Relaxed structures: InAs/InAs0.375P0.1875Sb0.4375 on GaSb(001)

Each layer is strained to the substrate's lattice, and an alloy is one quasirandom cell.

Bulk InAs0.375P0.1875Sb0.4375, strained in its (001) plane (6 As, 16 In, 3 P and 7 Sb atoms), relaxed in r2SCAN+rVV10:
32
Lattice="8.6394 0 0 0 8.6394 0 0 0 12.7509" pbc="T T T"
In 4.237 4.271 0.667
In 4.307 0.035 0.77
In 0.12 4.412 0.841
In 8.636 8.573 0.945
As 2.247 4.327 2.377
Sb 6.431 4.325 2.377
As 2.22 8.633 2.376
As 6.404 8.631 2.372
In 2.281 2.156 3.893
In 2.299 6.483 3.901
In 6.342 2.055 3.997
In 6.325 6.581 4.007
Sb 0.026 2.114 5.529
P 4.278 2.126 5.513
Sb 0.025 6.521 5.533
P 4.276 6.514 5.515
In 4.303 4.332 6.893
In 4.242 8.627 7.002
In 8.622 4.309 7.195
In 0.124 0.007 7.321
Sb 2.24 4.328 8.771
Sb 6.371 4.335 8.78
As 2.279 8.621 8.78
Sb 6.409 8.628 8.781
In 2.31 2.058 10.376
In 2.191 6.573 10.43
In 6.309 2.16 10.494
In 6.468 6.484 10.546
Sb 0.027 2.137 11.989
P 4.27 2.121 12.013
As 0.045 6.526 12.015
As 4.289 6.506 12.016

A superlattice of the two layers (33 As, 48 In, 5 P and 10 Sb atoms), relaxed in r2SCAN:
96
Lattice="8.6394 0 0 0 8.6394 0 0 0 37.3198" pbc="T T T"
In 4.295 0.012 0.634
In 4.316 4.31 0.608
In 8.633 4.328 0.841
In 0.021 8.63 0.876
As 6.415 0.001 2.247
As 2.217 4.318 2.247
As 6.413 4.319 2.246
As 2.224 0.001 2.29
In 2.191 2.171 3.787
In 6.444 2.159 3.772
In 2.197 6.468 3.785
In 6.439 6.48 3.77
As 4.322 2.163 5.334
As 8.634 2.162 5.264
As 4.322 6.476 5.337
As 8.634 6.477 5.258
In 4.319 0.001 6.841
In 4.321 4.319 6.846
In 8.636 4.321 6.796
In 8.638 8.638 6.792
As 2.147 0 8.339
As 6.49 0 8.339
As 2.147 4.32 8.339
As 6.491 4.32 8.339
In 2.156 2.16 9.861
In 6.484 2.162 9.857
In 2.157 6.479 9.861
In 6.482 6.478 9.857
As 4.323 2.164 11.379
As 8.637 2.163 11.378
As 4.323 6.476 11.382
As 8.637 6.475 11.375
In 4.332 0.002 12.899
In 0 4.321 12.899
In 4.319 4.319 12.914
In 8.629 8.637 12.883
As 2.15 0 14.385
As 6.491 0 14.428
As 2.149 4.32 14.428
As 6.49 4.32 14.431
In 2.135 2.138 15.922
In 2.142 6.501 15.923
In 6.505 2.16 15.953
In 6.498 6.479 15.953
As 4.306 2.139 17.413
As 4.306 6.496 17.421
As 0.016 2.144 17.501
As 0.015 6.499 17.499
In 4.262 4.315 18.889
In 4.312 0 18.96
In 0.09 4.321 19
In 0.001 0.003 19.068
As 2.206 0.002 20.539
As 6.424 0.001 20.541
As 2.225 4.318 20.542
Sb 6.445 4.317 20.595
In 2.285 2.157 22.071
In 2.266 6.483 22.065
In 6.332 2.041 22.194
In 6.35 6.595 22.188
Sb 0.028 2.108 23.713
P 4.27 2.125 23.706
Sb 0.027 6.523 23.739
P 4.27 6.518 23.666
In 4.299 4.343 25.072
In 4.241 8.618 25.183
In 8.617 4.3 25.385
In 0.13 0.013 25.518
Sb 2.237 4.329 26.96
Sb 6.365 4.337 26.97
As 2.285 8.62 26.972
Sb 6.41 8.627 26.97
In 2.31 2.057 28.568
In 2.19 6.574 28.623
In 6.309 2.159 28.688
In 6.472 6.485 28.743
Sb 0.029 2.133 30.192
P 4.268 2.117 30.205
As 0.049 6.531 30.217
As 4.288 6.511 30.209
In 4.228 4.271 31.602
In 4.309 0.037 31.724
In 0.136 4.414 31.792
In 0 8.572 31.912
As 2.259 4.329 33.339
Sb 6.428 4.328 33.294
As 2.231 8.632 33.345
As 6.4 8.63 33.339
In 6.337 2.081 34.936
In 2.294 2.158 34.864
In 2.331 6.483 34.878
In 6.299 6.556 34.95
Sb 0.013 6.495 36.443
Sb 0.015 2.143 36.47
P 4.297 2.147 36.478
P 4.295 6.494 36.52
